Relaxed structures from a DFT study of an adlayer of CH2CHCHCH2 on Rh(211)

They can include metastable forms and reference structures, such as a clean host or a free molecule. Learned potentials proposed many of the starting structures, and made any amorphous part.

A slab (C4H6Rh72), relaxed in rev-vdW-DF2 with the first 36 atoms held:
82
Lattice="10.4379 0 0 -2.0876 10.227 0 0 0 27.5" pbc="T T F"
Rh 9.394 0.852 6
Rh 7.307 2.557 6
Rh 5.219 4.261 6
Rh 3.131 5.966 6
Rh 1.044 7.67 6
Rh -1.044 9.375 6
Rh 3.479 0 6.778
Rh 1.392 1.704 6.778
Rh -0.696 3.409 6.778
Rh 7.654 5.114 6.778
Rh 5.567 6.818 6.778
Rh 3.479 8.523 6.778
Rh 5.915 0.852 7.556
Rh 3.827 2.557 7.556
Rh 1.74 4.261 7.556
Rh -0.348 5.966 7.556
Rh 8.002 7.67 7.556
Rh 5.915 9.375 7.556
Rh 0 0 8.334
Rh 8.35 1.704 8.334
Rh 6.263 3.409 8.334
Rh 4.175 5.114 8.334
Rh 2.088 6.818 8.334
Rh 0 8.523 8.334
Rh 2.436 0.852 9.112
Rh 0.348 2.557 9.112
Rh 8.698 4.261 9.112
Rh 6.611 5.966 9.112
Rh 4.523 7.67 9.112
Rh 2.436 9.375 9.112
Rh 6.959 0 9.89
Rh 4.871 1.704 9.89
Rh 2.783 3.409 9.89
Rh 0.696 5.114 9.89
Rh -1.392 6.818 9.89
Rh 6.959 8.523 9.89
Rh 9.382 0.839 10.653
Rh 7.296 2.544 10.657
Rh 5.208 4.247 10.652
Rh 3.12 5.949 10.656
Rh 1.031 7.654 10.664
Rh -1.058 9.361 10.656
Rh 1.371 1.687 11.397
Rh 9.721 3.391 11.402
Rh 7.641 5.089 11.402
Rh 5.554 6.794 11.397
Rh 3.466 8.502 11.393
Rh 1.374 10.21 11.394
Rh 5.914 0.851 12.175
Rh 3.819 2.562 12.178
Rh 1.723 4.274 12.197
Rh -0.346 5.968 12.214
Rh 8.018 7.657 12.197
Rh 5.922 9.368 12.179
Rh 0.005 0.001 13.033
Rh 8.349 1.693 13.04
Rh 6.252 3.405 13.039
Rh 4.175 5.119 13.033
Rh 2.094 6.826 13.026
Rh 0.006 8.53 13.028
Rh 2.432 0.844 13.693
Rh 0.342 2.539 13.696
Rh 8.668 4.224 13.691
Rh 6.594 5.956 13.696
Rh 4.515 7.665 13.693
Rh 2.432 9.371 13.695
Rh 4.835 1.658 14.414
Rh 2.764 3.359 14.407
Rh 6.914 8.494 14.407
Rh 4.833 10.183 14.414
Rh 0.689 5.067 14.483
Rh 8.997 6.8 14.485
C 1.355 5.619 16.428
H 1.638 6.675 16.399
C -1.075 7.548 16.443
H -0.111 8.066 16.431
C -0.003 5.228 16.562
C -1.146 6.136 16.561
H 2.135 4.95 16.8
H 8.529 8.149 16.817
H -0.217 4.208 16.894
H 8.344 5.692 16.88

A slab (C4H6Rh72), relaxed in rev-vdW-DF2 with the first 36 atoms held:
82
Lattice="10.4379 0 0 -2.0876 10.227 0 0 0 27.5" pbc="T T F"
Rh 9.394 0.852 6
Rh 7.307 2.557 6
Rh 5.219 4.261 6
Rh 3.131 5.966 6
Rh 1.044 7.67 6
Rh -1.044 9.375 6
Rh 3.479 0 6.778
Rh 1.392 1.704 6.778
Rh -0.696 3.409 6.778
Rh 7.654 5.114 6.778
Rh 5.567 6.818 6.778
Rh 3.479 8.523 6.778
Rh 5.915 0.852 7.556
Rh 3.827 2.557 7.556
Rh 1.74 4.261 7.556
Rh -0.348 5.966 7.556
Rh 8.002 7.67 7.556
Rh 5.915 9.375 7.556
Rh 0 0 8.334
Rh 8.35 1.704 8.334
Rh 6.263 3.409 8.334
Rh 4.175 5.114 8.334
Rh 2.088 6.818 8.334
Rh 0 8.523 8.334
Rh 2.436 0.852 9.112
Rh 0.348 2.557 9.112
Rh 8.698 4.261 9.112
Rh 6.611 5.966 9.112
Rh 4.523 7.67 9.112
Rh 2.436 9.375 9.112
Rh 6.959 0 9.89
Rh 4.871 1.704 9.89
Rh 2.783 3.409 9.89
Rh 0.696 5.114 9.89
Rh -1.392 6.818 9.89
Rh 6.959 8.523 9.89
Rh 9.383 0.838 10.658
Rh 7.294 2.541 10.653
Rh 5.206 4.242 10.653
Rh 3.119 5.949 10.657
Rh 1.03 7.66 10.652
Rh -1.057 9.362 10.655
Rh 1.371 1.688 11.399
Rh 9.724 3.386 11.401
Rh 7.638 5.089 11.396
Rh 5.551 6.793 11.397
Rh 3.462 8.505 11.396
Rh 1.37 10.212 11.399
Rh 5.909 0.856 12.179
Rh 3.808 2.573 12.204
Rh 1.73 4.273 12.211
Rh -0.338 5.961 12.196
Rh 8.017 7.657 12.194
Rh 5.919 9.371 12.177
Rh 8.344 1.7 13.044
Rh 6.255 3.407 13.034
Rh 4.177 5.115 13.029
Rh 2.097 6.829 13.014
Rh 0.007 8.53 13.036
Rh -2.087 10.224 13.045
Rh 2.429 0.843 13.701
Rh 0.328 2.534 13.689
Rh 8.661 4.241 13.69
Rh 6.598 5.952 13.693
Rh 4.521 7.664 13.692
Rh 2.433 9.368 13.694
Rh 4.853 1.651 14.414
Rh 8.996 6.796 14.438
Rh 6.922 8.475 14.415
Rh 4.841 10.178 14.415
Rh 2.779 3.363 14.485
Rh 0.664 5.097 14.454
H 2.063 6.432 16.32
C 3.307 3.964 16.449
H 4.017 4.795 16.381
C 1.364 5.589 16.366
C -0.048 5.839 16.405
C 1.914 4.26 16.516
H -0.362 6.883 16.569
H -0.71 5.089 16.845
H 1.236 3.483 16.885
H 3.673 3.085 16.988

A slab (C4H6Rh72), relaxed in rev-vdW-DF2 with the first 36 atoms held:
82
Lattice="10.4379 0 0 -2.0876 10.227 0 0 0 27.5" pbc="T T F"
Rh 9.394 0.852 6
Rh 7.307 2.557 6
Rh 5.219 4.261 6
Rh 3.131 5.966 6
Rh 1.044 7.67 6
Rh -1.044 9.375 6
Rh 3.479 0 6.778
Rh 1.392 1.704 6.778
Rh -0.696 3.409 6.778
Rh 7.654 5.114 6.778
Rh 5.567 6.818 6.778
Rh 3.479 8.523 6.778
Rh 5.915 0.852 7.556
Rh 3.827 2.557 7.556
Rh 1.74 4.261 7.556
Rh -0.348 5.966 7.556
Rh 8.002 7.67 7.556
Rh 5.915 9.375 7.556
Rh 0 0 8.334
Rh 8.35 1.704 8.334
Rh 6.263 3.409 8.334
Rh 4.175 5.114 8.334
Rh 2.088 6.818 8.334
Rh 0 8.523 8.334
Rh 2.436 0.852 9.112
Rh 0.348 2.557 9.112
Rh 8.698 4.261 9.112
Rh 6.611 5.966 9.112
Rh 4.523 7.67 9.112
Rh 2.436 9.375 9.112
Rh 6.959 0 9.89
Rh 4.871 1.704 9.89
Rh 2.783 3.409 9.89
Rh 0.696 5.114 9.89
Rh -1.392 6.818 9.89
Rh 6.959 8.523 9.89
Rh 9.382 0.838 10.655
Rh 7.296 2.544 10.657
Rh 5.208 4.246 10.655
Rh 3.121 5.949 10.656
Rh 1.03 7.654 10.66
Rh -1.058 9.361 10.656
Rh 1.367 1.686 11.401
Rh 9.724 3.39 11.4
Rh 7.639 5.092 11.4
Rh 5.554 6.79 11.401
Rh 3.467 8.503 11.391
Rh 1.375 10.211 11.391
Rh 5.916 0.853 12.175
Rh 3.818 2.563 12.182
Rh 1.723 4.273 12.203
Rh -0.352 5.961 12.205
Rh 8.017 7.656 12.202
Rh 5.923 9.367 12.183
Rh 8.349 1.702 13.043
Rh 6.26 3.407 13.043
Rh 4.164 5.114 13.036
Rh 2.092 6.83 13.022
Rh 0.01 8.529 13.022
Rh -2.085 10.216 13.036
Rh 2.432 0.836 13.694
Rh 0.339 2.531 13.696
Rh 8.682 4.243 13.69
Rh 6.587 5.952 13.696
Rh 4.507 7.663 13.694
Rh 2.431 9.369 13.689
Rh 4.838 1.657 14.414
Rh 2.759 3.34 14.41
Rh 6.896 8.485 14.41
Rh 4.831 10.185 14.414
Rh 0.685 5.085 14.481
Rh 9.021 6.805 14.48
C 0.696 6.093 16.417
C -0.424 7.027 16.411
H 1.687 6.555 16.488
H -0.146 8.085 16.469
C 0.598 4.687 16.588
C 8.649 6.682 16.589
H -0.358 4.215 16.828
H 8.355 5.661 16.846
H 1.476 4.141 16.941
H 7.956 7.455 16.934

A slab (C4H6Rh72), relaxed in rev-vdW-DF2 with the first 36 atoms held:
82
Lattice="10.4379 0 0 -2.0876 10.227 0 0 0 27.5" pbc="T T F"
Rh 9.394 0.852 6
Rh 7.307 2.557 6
Rh 5.219 4.261 6
Rh 3.131 5.966 6
Rh 1.044 7.67 6
Rh -1.044 9.375 6
Rh 3.479 0 6.778
Rh 1.392 1.704 6.778
Rh -0.696 3.409 6.778
Rh 7.654 5.114 6.778
Rh 5.567 6.818 6.778
Rh 3.479 8.523 6.778
Rh 5.915 0.852 7.556
Rh 3.827 2.557 7.556
Rh 1.74 4.261 7.556
Rh -0.348 5.966 7.556
Rh 8.002 7.67 7.556
Rh 5.915 9.375 7.556
Rh 0 0 8.334
Rh 8.35 1.704 8.334
Rh 6.263 3.409 8.334
Rh 4.175 5.114 8.334
Rh 2.088 6.818 8.334
Rh 0 8.523 8.334
Rh 2.436 0.852 9.112
Rh 0.348 2.557 9.112
Rh 8.698 4.261 9.112
Rh 6.611 5.966 9.112
Rh 4.523 7.67 9.112
Rh 2.436 9.375 9.112
Rh 6.959 0 9.89
Rh 4.871 1.704 9.89
Rh 2.783 3.409 9.89
Rh 0.696 5.114 9.89
Rh -1.392 6.818 9.89
Rh 6.959 8.523 9.89
Rh 9.381 0.837 10.656
Rh 7.296 2.545 10.65
Rh 5.2 4.25 10.664
Rh 3.126 5.944 10.669
Rh 1.033 7.658 10.655
Rh -1.059 9.36 10.654
Rh 1.37 1.683 11.402
Rh 9.722 3.39 11.396
Rh 7.638 5.089 11.39
Rh 5.541 6.783 11.404
Rh 3.465 8.501 11.389
Rh 1.368 10.21 11.397
Rh 5.907 0.855 12.17
Rh 3.825 2.572 12.184
Rh 1.737 4.266 12.18
Rh -0.334 5.951 12.201
Rh 8.008 7.664 12.182
Rh 5.909 9.37 12.176
Rh -0.001 0 13.031
Rh 8.338 1.706 13.042
Rh 6.254 3.41 13.023
Rh 2.095 6.827 13.006
Rh 0.006 8.512 13.036
Rh 4.183 5.119 13.283
Rh 2.423 0.828 13.702
Rh 0.314 2.531 13.688
Rh 8.671 4.242 13.693
Rh 6.64 5.963 13.685
Rh 4.52 7.701 13.703
Rh 2.423 9.373 13.692
Rh 4.839 1.651 14.408
Rh 2.686 3.34 14.44
Rh 9 6.786 14.413
Rh 6.937 8.504 14.414
Rh 4.836 10.203 14.416
Rh 0.664 5.095 14.476
C 4.264 5.334 15.455
H 4.269 6.434 15.628
H 5.217 4.889 15.769
C 3.071 4.678 16.017
C 1.874 5.505 16.21
H 2.028 6.592 16.183
C 0.614 5.016 16.634
H 3.241 3.875 16.759
H 0.5 3.973 16.942
H -0.114 5.713 17.055

A slab (C4H6Rh72), relaxed in rev-vdW-DF2 with the first 36 atoms held:
82
Lattice="10.4379 0 0 -2.0876 10.227 0 0 0 27.5" pbc="T T F"
Rh 9.394 0.852 6
Rh 7.307 2.557 6
Rh 5.219 4.261 6
Rh 3.131 5.966 6
Rh 1.044 7.67 6
Rh -1.044 9.375 6
Rh 3.479 0 6.778
Rh 1.392 1.704 6.778
Rh -0.696 3.409 6.778
Rh 7.654 5.114 6.778
Rh 5.567 6.818 6.778
Rh 3.479 8.523 6.778
Rh 5.915 0.852 7.556
Rh 3.827 2.557 7.556
Rh 1.74 4.261 7.556
Rh -0.348 5.966 7.556
Rh 8.002 7.67 7.556
Rh 5.915 9.375 7.556
Rh 0 0 8.334
Rh 8.35 1.704 8.334
Rh 6.263 3.409 8.334
Rh 4.175 5.114 8.334
Rh 2.088 6.818 8.334
Rh 0 8.523 8.334
Rh 2.436 0.852 9.112
Rh 0.348 2.557 9.112
Rh 8.698 4.261 9.112
Rh 6.611 5.966 9.112
Rh 4.523 7.67 9.112
Rh 2.436 9.375 9.112
Rh 6.959 0 9.89
Rh 4.871 1.704 9.89
Rh 2.783 3.409 9.89
Rh 0.696 5.114 9.89
Rh -1.392 6.818 9.89
Rh 6.959 8.523 9.89
Rh 9.386 0.842 10.654
Rh 7.298 2.541 10.656
Rh 5.208 4.247 10.66
Rh 3.126 5.958 10.653
Rh 1.032 7.656 10.653
Rh -1.055 9.363 10.656
Rh 1.366 1.686 11.42
Rh 9.738 3.369 11.433
Rh 7.645 5.084 11.397
Rh 5.555 6.799 11.39
Rh 3.46 8.501 11.393
Rh 1.363 10.213 11.402
Rh 5.904 0.856 12.179
Rh 3.808 2.573 12.199
Rh 1.727 4.246 12.177
Rh -0.331 5.943 12.195
Rh 8.007 7.664 12.178
Rh 5.914 9.371 12.174
Rh 8.333 1.696 13.017
Rh 6.254 3.412 13.04
Rh 4.179 5.119 13.029
Rh 2.1 6.821 13.026
Rh 0.003 8.509 13.035
Rh 8.344 10.21 13.022
Rh 2.448 0.814 13.684
Rh 8.669 4.265 13.691
Rh 6.601 5.959 13.693
Rh 4.516 7.66 13.691
Rh 2.433 9.361 13.694
Rh 0.289 2.506 13.879
Rh 4.858 1.645 14.413
Rh 0.662 5.159 14.445
Rh 9 6.787 14.412
Rh 6.919 8.479 14.415
Rh 4.838 10.179 14.412
Rh 2.772 3.404 14.461
H 9.238 1.478 15.921
C 9.967 2.292 15.885
C 0.902 1.965 16.014
H 1.16 0.901 16.085
C 1.874 4.315 16.238
H 9.594 3.253 16.253
H 0.831 4.768 16.344
C 1.979 2.887 16.363
H 2.613 4.941 16.744
H 2.807 2.464 16.941

A slab (C8H12Rh72), relaxed in rev-vdW-DF2 with the first 36 atoms held:
92
Lattice="10.4379 0 0 -2.0876 10.227 0 0 0 27.5" pbc="T T F"
Rh 9.394 0.852 6
Rh 7.307 2.557 6
Rh 5.219 4.261 6
Rh 3.131 5.966 6
Rh 1.044 7.67 6
Rh -1.044 9.375 6
Rh 3.479 0 6.778
Rh 1.392 1.704 6.778
Rh -0.696 3.409 6.778
Rh 7.654 5.114 6.778
Rh 5.567 6.818 6.778
Rh 3.479 8.523 6.778
Rh 5.915 0.852 7.556
Rh 3.827 2.557 7.556
Rh 1.74 4.261 7.556
Rh -0.348 5.966 7.556
Rh 8.002 7.67 7.556
Rh 5.915 9.375 7.556
Rh 0 0 8.334
Rh 8.35 1.704 8.334
Rh 6.263 3.409 8.334
Rh 4.175 5.114 8.334
Rh 2.088 6.818 8.334
Rh 0 8.523 8.334
Rh 2.436 0.852 9.112
Rh 0.348 2.557 9.112
Rh 8.698 4.261 9.112
Rh 6.611 5.966 9.112
Rh 4.523 7.67 9.112
Rh 2.436 9.375 9.112
Rh 6.959 0 9.89
Rh 4.871 1.704 9.89
Rh 2.783 3.409 9.89
Rh 0.696 5.114 9.89
Rh -1.392 6.818 9.89
Rh 6.959 8.523 9.89
Rh 9.382 0.835 10.65
Rh 7.294 2.541 10.662
Rh 5.205 4.246 10.65
Rh 3.119 5.949 10.65
Rh 1.031 7.655 10.662
Rh -1.058 9.359 10.65
Rh 1.378 1.687 11.399
Rh 9.727 3.395 11.402
Rh 7.644 5.096 11.402
Rh 5.553 6.801 11.399
Rh 3.465 8.508 11.402
Rh 1.381 10.21 11.402
Rh 5.918 0.855 12.213
Rh 3.838 2.55 12.199
Rh 1.732 4.27 12.199
Rh -0.345 5.969 12.213
Rh 8.014 7.664 12.199
Rh 5.907 9.384 12.199
Rh 0.007 0.008 13.023
Rh 8.358 1.702 13.024
Rh 6.259 3.415 13.024
Rh 4.182 5.121 13.023
Rh 2.095 6.816 13.024
Rh -0.004 8.529 13.024
Rh 2.424 0.843 13.696
Rh 0.342 2.543 13.696
Rh 8.672 4.229 13.694
Rh 6.599 5.957 13.696
Rh 4.517 7.657 13.696
Rh 2.41 9.342 13.694
Rh 2.757 3.376 14.4
Rh 6.932 8.489 14.4
Rh 4.826 1.689 14.489
Rh 0.691 5.066 14.488
Rh 9.001 6.802 14.489
Rh 4.866 10.18 14.488
C 7.627 0.495 16.429
H 7.921 1.549 16.403
C 5.218 2.452 16.432
H 6.189 2.956 16.408
C 1.364 5.608 16.429
H 1.659 6.661 16.403
C -1.044 7.564 16.432
H -0.073 8.069 16.408
C 6.263 0.12 16.562
C 5.13 1.04 16.562
C 0.001 5.232 16.562
C -1.132 6.153 16.562
H 4.397 3.067 16.81
H 2.135 4.93 16.806
H 8.572 8.179 16.81
H 6.311 10.045 16.806
H 4.18 0.612 16.896
H -0.223 4.215 16.898
H 8.356 5.724 16.896
H 3.952 9.33 16.898

A slab (C8H12Rh72), relaxed in rev-vdW-DF2 with the first 36 atoms held:
92
Lattice="10.4379 0 0 -2.0876 10.227 0 0 0 27.5" pbc="T T F"
Rh 9.394 0.852 6
Rh 7.307 2.557 6
Rh 5.219 4.261 6
Rh 3.131 5.966 6
Rh 1.044 7.67 6
Rh -1.044 9.375 6
Rh 3.479 0 6.778
Rh 1.392 1.704 6.778
Rh -0.696 3.409 6.778
Rh 7.654 5.114 6.778
Rh 5.567 6.818 6.778
Rh 3.479 8.523 6.778
Rh 5.915 0.852 7.556
Rh 3.827 2.557 7.556
Rh 1.74 4.261 7.556
Rh -0.348 5.966 7.556
Rh 8.002 7.67 7.556
Rh 5.915 9.375 7.556
Rh 0 0 8.334
Rh 8.35 1.704 8.334
Rh 6.263 3.409 8.334
Rh 4.175 5.114 8.334
Rh 2.088 6.818 8.334
Rh 0 8.523 8.334
Rh 2.436 0.852 9.112
Rh 0.348 2.557 9.112
Rh 8.698 4.261 9.112
Rh 6.611 5.966 9.112
Rh 4.523 7.67 9.112
Rh 2.436 9.375 9.112
Rh 6.959 0 9.89
Rh 4.871 1.704 9.89
Rh 2.783 3.409 9.89
Rh 0.696 5.114 9.89
Rh -1.392 6.818 9.89
Rh 6.959 8.523 9.89
Rh 9.382 0.833 10.662
Rh 7.296 2.54 10.65
Rh 5.209 4.243 10.652
Rh 3.119 5.947 10.662
Rh 1.033 7.653 10.65
Rh -1.053 9.357 10.652
Rh 1.379 1.685 11.405
Rh 9.735 3.387 11.404
Rh 7.642 5.091 11.402
Rh 5.554 6.799 11.405
Rh 3.472 8.5 11.404
Rh 1.379 10.205 11.402
Rh 5.922 0.848 12.198
Rh 3.822 2.562 12.206
Rh 1.742 4.266 12.213
Rh -0.341 5.961 12.198
Rh 7.998 7.676 12.206
Rh 5.917 9.38 12.212
Rh 0.005 0 13.031
Rh 8.36 1.709 13.03
Rh 6.276 3.407 13.029
Rh 4.18 5.114 13.031
Rh 2.097 6.823 13.03
Rh 0.013 8.52 13.029
Rh 2.429 0.821 13.695
Rh 0.35 2.535 13.699
Rh 8.694 4.242 13.696
Rh 6.604 5.934 13.695
Rh 4.525 7.649 13.699
Rh 2.431 9.356 13.697
Rh 4.846 1.656 14.405
Rh 9.022 6.77 14.405
Rh 2.798 3.362 14.49
Rh 0.653 5.102 14.498
Rh 6.974 8.476 14.49
Rh 4.828 10.216 14.498
H 9.549 0.105 16.402
C 2.617 4.348 16.434
H 3.284 5.217 16.404
C 6.794 9.463 16.433
C 6.913 0.818 16.475
H 7.58 1.686 16.474
C 0.648 5.93 16.476
H 1.315 6.798 16.476
C 3.18 3.05 16.583
C 1.196 4.619 16.553
C 7.357 8.165 16.583
C 5.374 9.735 16.553
H 4.244 2.975 16.826
H 8.422 8.091 16.825
H 5.924 0.991 16.91
H 0.563 3.794 16.897
H -0.342 6.102 16.91
H 4.74 8.91 16.898
H 2.559 2.229 16.952
H 6.736 7.344 16.953

A slab (C8H12Rh72), relaxed in rev-vdW-DF2 with the first 36 atoms held:
92
Lattice="10.4379 0 0 -2.0876 10.227 0 0 0 27.5" pbc="T T F"
Rh 9.394 0.852 6
Rh 7.307 2.557 6
Rh 5.219 4.261 6
Rh 3.131 5.966 6
Rh 1.044 7.67 6
Rh -1.044 9.375 6
Rh 3.479 0 6.778
Rh 1.392 1.704 6.778
Rh -0.696 3.409 6.778
Rh 7.654 5.114 6.778
Rh 5.567 6.818 6.778
Rh 3.479 8.523 6.778
Rh 5.915 0.852 7.556
Rh 3.827 2.557 7.556
Rh 1.74 4.261 7.556
Rh -0.348 5.966 7.556
Rh 8.002 7.67 7.556
Rh 5.915 9.375 7.556
Rh 0 0 8.334
Rh 8.35 1.704 8.334
Rh 6.263 3.409 8.334
Rh 4.175 5.114 8.334
Rh 2.088 6.818 8.334
Rh 0 8.523 8.334
Rh 2.436 0.852 9.112
Rh 0.348 2.557 9.112
Rh 8.698 4.261 9.112
Rh 6.611 5.966 9.112
Rh 4.523 7.67 9.112
Rh 2.436 9.375 9.112
Rh 6.959 0 9.89
Rh 4.871 1.704 9.89
Rh 2.783 3.409 9.89
Rh 0.696 5.114 9.89
Rh -1.392 6.818 9.89
Rh 6.959 8.523 9.89
Rh 9.383 0.835 10.653
Rh 7.293 2.541 10.658
Rh 5.205 4.246 10.654
Rh 3.12 5.949 10.653
Rh 1.031 7.654 10.658
Rh -1.058 9.36 10.654
Rh 1.375 1.683 11.407
Rh 9.732 3.395 11.397
Rh 7.643 5.101 11.397
Rh 5.55 6.796 11.407
Rh 3.469 8.508 11.397
Rh 1.381 10.214 11.397
Rh 5.914 0.852 12.206
Rh 3.836 2.551 12.209
Rh 1.732 4.268 12.208
Rh -0.348 5.965 12.206
Rh 8.011 7.664 12.209
Rh 5.908 9.382 12.208
Rh 8.356 1.716 13.021
Rh 6.274 3.416 13.022
Rh 4.17 5.106 13.031
Rh 2.093 6.83 13.021
Rh 0.011 8.53 13.022
Rh 8.345 10.219 13.031
Rh 2.416 0.831 13.697
Rh 0.331 2.534 13.697
Rh 8.689 4.247 13.688
Rh 6.591 5.944 13.697
Rh 4.507 7.647 13.697
Rh 2.426 9.361 13.688
Rh 2.735 3.349 14.405
Rh 6.91 8.463 14.405
Rh 4.849 1.692 14.486
Rh 0.695 5.092 14.485
Rh 9.023 6.804 14.486
Rh 4.869 10.205 14.485
C 6.993 1.021 16.397
H 7.974 1.507 16.436
C 5.851 1.93 16.404
C 0.732 6.139 16.396
H 1.709 6.633 16.431
C -0.418 7.038 16.407
H 6.103 2.994 16.459
H -0.175 8.104 16.469
C 4.496 1.551 16.595
C 0.685 4.734 16.597
C 8.668 6.646 16.594
C 4.846 9.843 16.596
H 8.413 5.613 16.846
H 4.232 0.522 16.855
H -0.246 4.237 16.881
H 1.592 4.227 16.94
H 5.747 9.328 16.943
H 3.909 9.355 16.876
H 3.788 2.304 16.951
H 7.952 7.39 16.953

A slab (C8H12Rh72), relaxed in rev-vdW-DF2 with the first 36 atoms held:
92
Lattice="10.4379 0 0 -2.0876 10.227 0 0 0 27.5" pbc="T T F"
Rh 9.394 0.852 6
Rh 7.307 2.557 6
Rh 5.219 4.261 6
Rh 3.131 5.966 6
Rh 1.044 7.67 6
Rh -1.044 9.375 6
Rh 3.479 0 6.778
Rh 1.392 1.704 6.778
Rh -0.696 3.409 6.778
Rh 7.654 5.114 6.778
Rh 5.567 6.818 6.778
Rh 3.479 8.523 6.778
Rh 5.915 0.852 7.556
Rh 3.827 2.557 7.556
Rh 1.74 4.261 7.556
Rh -0.348 5.966 7.556
Rh 8.002 7.67 7.556
Rh 5.915 9.375 7.556
Rh 0 0 8.334
Rh 8.35 1.704 8.334
Rh 6.263 3.409 8.334
Rh 4.175 5.114 8.334
Rh 2.088 6.818 8.334
Rh 0 8.523 8.334
Rh 2.436 0.852 9.112
Rh 0.348 2.557 9.112
Rh 8.698 4.261 9.112
Rh 6.611 5.966 9.112
Rh 4.523 7.67 9.112
Rh 2.436 9.375 9.112
Rh 6.959 0 9.89
Rh 4.871 1.704 9.89
Rh 2.783 3.409 9.89
Rh 0.696 5.114 9.89
Rh -1.392 6.818 9.89
Rh 6.959 8.523 9.89
Rh 1.031 7.655 10.648
Rh -1.055 9.359 10.647
Rh 9.38 0.835 10.661
Rh 7.293 2.542 10.655
Rh 5.207 4.245 10.654
Rh 3.118 5.948 10.662
Rh 1.375 1.688 11.404
Rh 9.731 3.39 11.405
Rh 7.639 5.094 11.402
Rh 5.551 6.804 11.405
Rh 3.467 8.502 11.405
Rh 1.377 10.207 11.401
Rh 5.926 0.849 12.211
Rh 3.824 2.566 12.207
Rh 1.742 4.266 12.213
Rh -0.342 5.96 12.197
Rh 7.998 7.673 12.193
Rh 5.922 9.376 12.213
Rh 0.007 0 13.025
Rh 8.361 1.71 13.034
Rh 6.272 3.42 13.038
Rh 4.18 5.126 13.033
Rh 2.086 6.823 13.028
Rh 0.001 8.523 13.019
Rh 2.422 0.823 13.692
Rh 0.346 2.538 13.699
Rh 8.691 4.25 13.7
Rh 6.602 5.956 13.699
Rh 4.506 7.665 13.7
Rh 2.411 9.355 13.693
Rh 4.832 1.656 14.407
Rh 9.02 6.786 14.403
Rh 6.918 0.002 14.492
Rh 2.792 3.369 14.488
Rh 0.647 5.107 14.501
Rh 6.964 8.476 14.495
C 7.936 0.022 16.432
H 8.643 0.859 16.395
C 2.658 4.326 16.433
H 3.335 5.188 16.407
H -1.919 9.494 16.438
C 0.704 5.928 16.477
H 1.381 6.788 16.463
C 7.811 8.659 16.458
C 6.549 0.297 16.59
C 3.205 3.021 16.573
C 1.24 4.612 16.552
C 6.415 8.919 16.553
H 6.25 1.319 16.838
H 4.269 2.931 16.812
H 2.576 2.205 16.941
H 0.599 3.795 16.901
H -0.278 6.114 16.922
H 8.196 7.734 16.895
H 5.747 8.128 16.911
H 3.793 9.741 16.959

A slab (C12H18Rh72), relaxed in rev-vdW-DF2 with the first 36 atoms held:
102
Lattice="10.4379 0 0 -2.0876 10.227 0 0 0 27.5" pbc="T T F"
Rh 9.394 0.852 6
Rh 7.307 2.557 6
Rh 5.219 4.261 6
Rh 3.131 5.966 6
Rh 1.044 7.67 6
Rh -1.044 9.375 6
Rh 3.479 0 6.778
Rh 1.392 1.704 6.778
Rh -0.696 3.409 6.778
Rh 7.654 5.114 6.778
Rh 5.567 6.818 6.778
Rh 3.479 8.523 6.778
Rh 5.915 0.852 7.556
Rh 3.827 2.557 7.556
Rh 1.74 4.261 7.556
Rh -0.348 5.966 7.556
Rh 8.002 7.67 7.556
Rh 5.915 9.375 7.556
Rh 0 0 8.334
Rh 8.35 1.704 8.334
Rh 6.263 3.409 8.334
Rh 4.175 5.114 8.334
Rh 2.088 6.818 8.334
Rh 0 8.523 8.334
Rh 2.436 0.852 9.112
Rh 0.348 2.557 9.112
Rh 8.698 4.261 9.112
Rh 6.611 5.966 9.112
Rh 4.523 7.67 9.112
Rh 2.436 9.375 9.112
Rh 6.959 0 9.89
Rh 4.871 1.704 9.89
Rh 2.783 3.409 9.89
Rh 0.696 5.114 9.89
Rh -1.392 6.818 9.89
Rh 6.959 8.523 9.89
Rh 9.387 0.843 10.662
Rh 7.299 2.553 10.664
Rh 5.212 4.252 10.662
Rh 3.124 5.962 10.664
Rh 1.037 7.661 10.662
Rh -1.051 9.371 10.664
Rh 1.381 1.698 11.42
Rh 9.728 3.393 11.419
Rh 7.643 5.107 11.42
Rh 5.553 6.802 11.419
Rh 3.468 8.516 11.42
Rh 1.378 10.211 11.419
Rh 5.913 0.849 12.182
Rh 3.846 2.553 12.208
Rh 1.738 4.258 12.182
Rh -0.329 5.962 12.207
Rh 8.001 7.667 12.182
Rh 5.934 9.371 12.208
Rh 10.43 0 13.034
Rh 8.342 1.702 13.031
Rh 6.255 3.409 13.034
Rh 4.167 5.111 13.031
Rh 2.08 6.818 13.034
Rh -0.009 8.52 13.031
Rh 2.405 0.861 13.68
Rh 8.668 4.27 13.68
Rh 4.493 7.679 13.68
Rh 0.309 2.524 13.825
Rh 6.572 5.932 13.825
Rh 2.397 9.342 13.825
Rh 2.756 3.4 14.446
Rh 9.019 6.809 14.446
Rh 4.844 10.218 14.446
Rh 4.83 1.634 14.482
Rh 0.656 5.044 14.482
Rh 6.918 8.452 14.482
C 0.019 2.561 15.929
C 6.281 5.966 15.929
C 2.109 9.376 15.929
H 9.463 2.128 16.092
H 5.288 5.531 16.091
H 1.117 8.939 16.093
C 4.294 0.565 16.319
H 0.814 1.902 16.313
C 0.12 3.976 16.319
H 7.077 5.309 16.313
C 6.38 7.382 16.319
H 2.906 8.72 16.312
C 6.823 0.559 16.459
C 5.532 1.243 16.533
C 2.649 3.965 16.46
C 1.36 4.651 16.533
C 8.908 7.376 16.459
C 7.618 8.06 16.534
H 3.381 1.04 16.689
H 7.68 1.185 16.736
H -0.791 4.453 16.69
H 3.508 4.588 16.739
H 5.467 7.859 16.688
H -0.672 8.001 16.738
H 5.5 2.246 16.977
H 2.682 2.98 16.955
H 1.33 5.655 16.976
H 8.944 6.392 16.955
H 7.586 9.062 16.978
H 4.771 9.803 16.956
